Relaxed surfaces of Ag2SrSiS4 (I-42m)

Miller indices refer to the conventional cell with roughly a = 6.7 Å, c = 7.7 Å. A slab's termination, or an adsorbate's site, needn't be the most stable one. Unless it was free, the lattice is the bulk crystal's, which may come from another functional.

A (100) slab (8 Ag, 16 S, 4 Si and 4 Sr atoms), relaxed in r2SCAN with the first 12 atoms held:
32
Lattice="6.7789 0 0 0 7.6424 0 0 0 28.0619" pbc="T T F"
Si 3.389 0 12.336
Ag 0 1.911 12.336
Sr 3.389 3.821 12.336
Ag 0 5.732 12.336
S 2.143 1.194 13.583
S 4.636 6.448 13.583
S 5.532 2.627 14.479
S 1.247 5.015 14.479
Sr 0 0 15.726
Ag 3.389 1.911 15.726
Si 0 3.821 15.726
Ag 3.389 5.732 15.726
S 5.683 2.411 7.656
S 1.096 5.232 7.656
Si 0 3.821 8.797
Ag 3.564 2.414 8.937
Ag 3.215 5.228 8.937
Sr 0 0 9.196
S 1.353 2.681 10.083
S 5.426 4.961 10.083
S 4.646 1.203 11.115
S 2.133 6.439 11.115
S 1.257 2.618 16.947
S 5.522 5.025 16.947
S 4.743 1.14 17.979
S 2.036 6.502 17.979
Sr 3.389 3.821 18.866
Ag 0.175 1.407 19.125
Ag 6.604 6.236 19.125
Si 3.389 0 19.265
S 2.294 1.411 20.406
S 4.485 6.232 20.406

A (001) slab (6 Ag, 12 S, 3 Si and 3 Sr atoms), relaxed in r2SCAN with the first 10 atoms held:
24
Lattice="6.7789 0 0 0 6.7789 0 0 0 26.8636" pbc="T T F"
Ag 3.389 0 11.521
Ag 0 3.389 11.521
S 1.247 1.247 12.237
S 5.532 5.532 12.237
Si 0 0 13.432
Sr 3.389 3.389 13.432
S 5.532 1.247 14.626
S 1.247 5.532 14.626
Ag 3.389 0 15.342
Ag 0 3.389 15.342
S 2.039 2.136 8.372
Ag 0 3.389 8.434
S 4.74 4.643 8.372
Si 3.389 3.389 9.464
Sr 0 0 9.776
S 4.603 2.12 10.732
S 2.176 4.659 10.732
S 2.176 2.12 16.132
S 4.603 4.659 16.132
Sr 0 0 17.087
Si 3.389 3.389 17.399
Ag 0 3.389 18.429
S 4.74 2.136 18.492
S 2.039 4.643 18.492

A (101) slab (12 Ag, 24 S, 6 Si and 6 Sr atoms), relaxed in r2SCAN with the first 22 atoms held:
48
Lattice="6.7789 0 0 0 10.2156 0 0 0 30.614" pbc="T T F"
S 5.532 2.925 11.961
S 2.143 8.033 11.961
Sr 3.389 0.609 12.771
Sr 0 5.717 12.771
S 2.143 3.402 13.582
S 5.532 8.51 13.582
Ag 0 2.039 14.039
Ag 3.389 7.147 14.039
S 1.247 0.081 15.167
S 4.636 5.189 15.167
Si 3.389 3.468 15.307
Si 0 8.576 15.307
S 4.636 1.747 15.447
S 1.247 6.855 15.447
Ag 0 4.897 16.575
Ag 3.389 10.005 16.575
S 2.143 3.534 17.032
S 5.532 8.642 17.032
Sr 0 1.219 17.843
Sr 3.389 6.327 17.843
S 5.532 4.012 18.653
S 2.143 9.119 18.653
Sr 0.008 10.195 8.314
S 5.707 2.723 8.42
S 2.084 8.096 8.44
Ag 0.142 6.902 9.371
Ag 3.556 2.09 9.45
Si 0.03 2.952 10.229
S 1.23 4.679 10.181
S 4.685 6.354 10.235
Si 3.35 8 10.166
S 4.587 9.766 10.162
S 1.415 1.296 10.422
Ag 3.458 4.328 11.358
Ag 6.731 9.194 11.427
Ag 3.342 2.851 19.187
Ag 0.069 7.716 19.255
S 4.805 0.532 20.192
Si 6.739 4.044 20.448
S 1.295 5.69 20.379
S 4.62 7.365 20.433
Si 3.419 9.092 20.385
S 1.197 2.279 20.452
Ag 3.531 5.142 21.243
Ag 0.167 9.954 21.164
S 5.474 3.948 22.174
S 2.317 9.321 22.194
Sr 3.397 1.849 22.3
